Relaxed structures from a DFT study of BMe3 adsorbed on bare W(110)

They can include metastable forms and reference structures, such as a clean host or a free molecule. Learned potentials proposed many of the starting structures, and made any amorphous part.

A slab (BC3H9W64), relaxed in r2SCAN+rVV10 with the first 32 atoms held:
77
Lattice="10.9511 0 0 -3.6504 10.3248 0 0 0 28" pbc="T T F"
W 0.913 1.291 5
W 3.65 1.291 5
W 6.388 1.291 5
W 9.126 1.291 5
W 0 3.872 5
W 2.738 3.872 5
W 5.476 3.872 5
W 8.213 3.872 5
W -0.913 6.453 5
W 1.825 6.453 5
W 4.563 6.453 5
W 7.301 6.453 5
W -1.825 9.034 5
W 0.913 9.034 5
W 3.65 9.034 5
W 6.388 9.034 5
W 0 0 7.235
W 2.738 0 7.235
W 5.476 0 7.235
W 8.213 0 7.235
W -0.913 2.581 7.235
W 1.825 2.581 7.235
W 4.563 2.581 7.235
W 7.301 2.581 7.235
W -1.825 5.162 7.235
W 0.913 5.162 7.235
W 3.65 5.162 7.235
W 6.388 5.162 7.235
W -2.738 7.744 7.235
W 0 7.744 7.235
W 2.738 7.744 7.235
W 5.476 7.744 7.235
W 0.907 1.286 9.468
W 3.635 1.302 9.487
W 6.378 1.298 9.474
W 9.122 1.29 9.471
W 0.01 3.864 9.482
W 2.752 3.861 9.491
W 5.46 3.882 9.487
W 8.213 3.872 9.469
W 1.836 6.446 9.482
W -0.913 6.453 9.472
W 4.566 6.459 9.468
W 7.304 6.451 9.477
W -1.822 9.032 9.477
W 0.912 9.035 9.469
W 3.65 9.038 9.472
W 6.388 9.034 9.483
W 8.206 0.005 11.637
W 7.318 2.589 11.616
W 10.025 2.578 11.618
W -1.827 5.166 11.644
W 0.869 5.193 11.604
W 6.407 5.176 11.622
W -2.736 7.742 11.647
W -0.004 7.745 11.644
W 5.476 7.748 11.629
W 2.736 7.757 11.618
W -0.919 10.302 11.622
W 1.823 10.306 11.617
W 7.296 10.322 11.628
W 4.567 2.579 11.737
W 1.822 2.57 11.752
W 3.661 5.169 11.751
H 5.343 2.035 13.467
H 0.993 2.438 13.54
H 3.556 5.989 13.545
B 3.294 3.475 13.634
C 4.578 2.582 14.153
C 1.887 2.801 14.176
C 3.426 5.031 14.175
H 4.241 1.733 14.75
H 5.266 3.197 14.733
H 2.526 5.31 14.725
H 2.083 1.906 14.767
H 1.351 3.526 14.79
H 4.293 5.131 14.831

A slab (BC3H9W64), relaxed in r2SCAN+rVV10 with the first 32 atoms held:
77
Lattice="10.9511 0 0 -3.6504 10.3248 0 0 0 28" pbc="T T F"
W 0.913 1.291 5
W 3.65 1.291 5
W 6.388 1.291 5
W 9.126 1.291 5
W 0 3.872 5
W 2.738 3.872 5
W 5.476 3.872 5
W 8.213 3.872 5
W -0.913 6.453 5
W 1.825 6.453 5
W 4.563 6.453 5
W 7.301 6.453 5
W -1.825 9.034 5
W 0.913 9.034 5
W 3.65 9.034 5
W 6.388 9.034 5
W 0 0 7.235
W 2.738 0 7.235
W 5.476 0 7.235
W 8.213 0 7.235
W -0.913 2.581 7.235
W 1.825 2.581 7.235
W 4.563 2.581 7.235
W 7.301 2.581 7.235
W -1.825 5.162 7.235
W 0.913 5.162 7.235
W 3.65 5.162 7.235
W 6.388 5.162 7.235
W -2.738 7.744 7.235
W 0 7.744 7.235
W 2.738 7.744 7.235
W 5.476 7.744 7.235
W 0.909 1.293 9.477
W 3.648 1.284 9.469
W 6.378 1.297 9.482
W 9.126 1.29 9.473
W 0.001 3.872 9.469
W 2.753 3.862 9.487
W 5.461 3.882 9.491
W 8.203 3.88 9.482
W 1.835 6.446 9.474
W 4.578 6.441 9.487
W -0.909 6.453 9.471
W 7.306 6.458 9.468
W -1.825 9.034 9.483
W 0.913 9.031 9.472
W 3.651 9.033 9.469
W 6.385 9.037 9.477
W 10.949 0.001 11.647
W -0.911 2.578 11.644
W 1.806 2.567 11.622
W 7.343 2.55 11.605
W -1.812 5.165 11.618
W 0.895 5.154 11.616
W -2.733 7.746 11.628
W 0.007 7.739 11.637
W 2.74 7.762 11.616
W 5.482 7.766 11.622
W -0.913 10.32 11.629
W 1.827 10.311 11.618
W 4.567 10.324 11.644
W 3.646 5.165 11.736
W 4.552 2.575 11.75
W 6.391 5.173 11.753
H 7.226 5.286 13.541
H 2.863 5.704 13.466
H 4.631 1.763 13.553
B 4.918 4.272 13.635
C 4.812 2.716 14.176
C 6.314 4.969 14.176
C 3.623 5.151 14.152
H 5.733 2.43 14.684
H 2.933 4.523 14.718
H 6.113 5.889 14.726
H 6.832 4.266 14.831
H 3.949 5.993 14.764
H 3.975 2.623 14.872

The free adsorbate (BC3H9), relaxed in r2SCAN+rVV10:
13
BC3H9
B 0.004 -0.001 0.005
C 1.322 -0.846 -0.058
H 1.335 -1.624 0.712
H 2.25 -0.275 0
H 1.33 -1.397 -1.007
C -1.388 -0.72 0.073
H -1.353 -1.802 0.203
H -2.017 -0.289 0.859
H -1.931 -0.511 -0.858
C 0.071 1.565 -0.009
H -0.88 2.075 -0.167
H 0.806 1.942 -0.725
H 0.451 1.882 0.972

A slab (BC3H9W64), relaxed in rev-vdW-DF2 with the first 32 atoms held:
77
Lattice="10.9873 0 0 -3.6624 10.3589 0 0 0 28.0924" pbc="T T F"
W 0.916 1.295 5.016
W 3.662 1.295 5.016
W 6.409 1.295 5.016
W 9.156 1.295 5.016
W 0 3.885 5.016
W 2.747 3.885 5.016
W 5.494 3.885 5.016
W 8.24 3.885 5.016
W -0.916 6.474 5.016
W 1.831 6.474 5.016
W 4.578 6.474 5.016
W 7.325 6.474 5.016
W -1.831 9.064 5.016
W 0.916 9.064 5.016
W 3.662 9.064 5.016
W 6.409 9.064 5.016
W 0 0 7.259
W 2.747 0 7.259
W 5.494 0 7.259
W 8.24 0 7.259
W -0.916 2.59 7.259
W 1.831 2.59 7.259
W 4.578 2.59 7.259
W 7.325 2.59 7.259
W -1.831 5.179 7.259
W 0.916 5.179 7.259
W 3.662 5.179 7.259
W 6.409 5.179 7.259
W -2.747 7.77 7.259
W 0 7.77 7.259
W 2.747 7.77 7.259
W 5.494 7.77 7.259
W 0.911 1.292 9.498
W 3.647 1.307 9.515
W 6.398 1.303 9.501
W 9.152 1.294 9.499
W 0.01 3.876 9.508
W 2.762 3.874 9.519
W 5.477 3.895 9.515
W 8.241 3.886 9.497
W -0.916 6.475 9.5
W 1.843 6.468 9.507
W 4.58 6.479 9.497
W 7.327 6.472 9.505
W -1.828 9.063 9.505
W 0.914 9.063 9.497
W 3.663 9.068 9.499
W 6.41 9.064 9.51
W 7.343 2.6 11.645
W 10.059 2.586 11.65
W 0.875 5.208 11.635
W 2.746 7.783 11.65
W 1.827 10.339 11.645
W 8.234 0.005 11.669
W -1.833 5.183 11.676
W 6.428 5.196 11.658
W -2.745 7.768 11.681
W -0.004 7.77 11.676
W 5.494 7.776 11.664
W -0.924 10.336 11.658
W 7.319 10.356 11.663
W 1.831 2.58 11.783
W 4.582 2.587 11.764
W 3.672 5.183 11.782
H 5.373 2.037 13.501
H 0.993 2.474 13.58
H 3.524 6.007 13.582
B 3.32 3.479 13.675
C 4.603 2.582 14.193
C 1.911 2.8 14.217
C 3.461 5.036 14.217
H 4.264 1.726 14.793
H 2.103 1.882 14.789
H 5.296 3.2 14.782
H 4.36 5.152 14.838
H 2.574 5.296 14.814
H 1.39 3.524 14.862

A slab (BC3H9W64), relaxed in vdW-DF2 with the first 32 atoms held:
77
Lattice="11.2424 0 0 -3.7475 10.5994 0 0 0 28.7448" pbc="T T F"
W 0.937 1.325 5.133
W 3.747 1.325 5.133
W 6.558 1.325 5.133
W 9.369 1.325 5.133
W 0 3.975 5.133
W 2.811 3.975 5.133
W 5.622 3.975 5.133
W 8.431 3.975 5.133
W -0.937 6.625 5.133
W 1.873 6.625 5.133
W 4.684 6.625 5.133
W 7.495 6.625 5.133
W -1.874 9.274 5.133
W 0.937 9.274 5.133
W 3.747 9.274 5.133
W 6.558 9.274 5.133
W 0 0 7.428
W 2.811 0 7.428
W 5.622 0 7.428
W 8.431 0 7.428
W -0.937 2.65 7.428
W 1.873 2.65 7.428
W 4.684 2.65 7.428
W 7.495 2.65 7.428
W -1.874 5.299 7.428
W 0.937 5.299 7.428
W 3.747 5.299 7.428
W 6.558 5.299 7.428
W -2.811 7.95 7.428
W 0 7.95 7.428
W 2.811 7.95 7.428
W 5.622 7.95 7.428
W 0.934 1.327 9.727
W 3.735 1.338 9.741
W 6.547 1.333 9.725
W 9.365 1.324 9.723
W 0.01 3.967 9.732
W 5.606 3.981 9.74
W 8.432 3.975 9.721
W -0.939 6.625 9.724
W 1.883 6.619 9.73
W 4.683 6.626 9.728
W 7.496 6.622 9.729
W -1.871 9.274 9.729
W 0.936 9.275 9.721
W 3.748 9.277 9.724
W 6.558 9.274 9.735
W 2.825 3.965 9.752
W 8.424 0.005 11.944
W 10.293 2.644 11.926
W 7.513 2.662 11.917
W 0.896 5.329 11.911
W 6.581 5.317 11.93
W 2.811 7.963 11.925
W 5.621 7.96 11.943
W -0.944 10.57 11.93
W 1.867 10.581 11.919
W 7.486 10.595 11.938
W 1.87 2.646 12.045
W 4.679 2.652 12.032
W -1.876 5.304 11.952
W 3.758 5.309 12.033
W -2.81 7.949 11.956
W -0.003 7.95 11.95
H 5.426 2.131 13.93
H 1.138 2.572 14.03
H 3.836 5.913 14.081
B 3.405 3.504 14.173
C 4.774 2.725 14.642
C 2.055 2.71 14.676
C 3.382 5.071 14.673
H 2.379 5.421 14.923
H 2.27 1.705 15.042
H 5.49 3.415 15.093
H 4.52 1.94 15.361
H 1.6 3.289 15.488
H 4.003 5.14 15.575
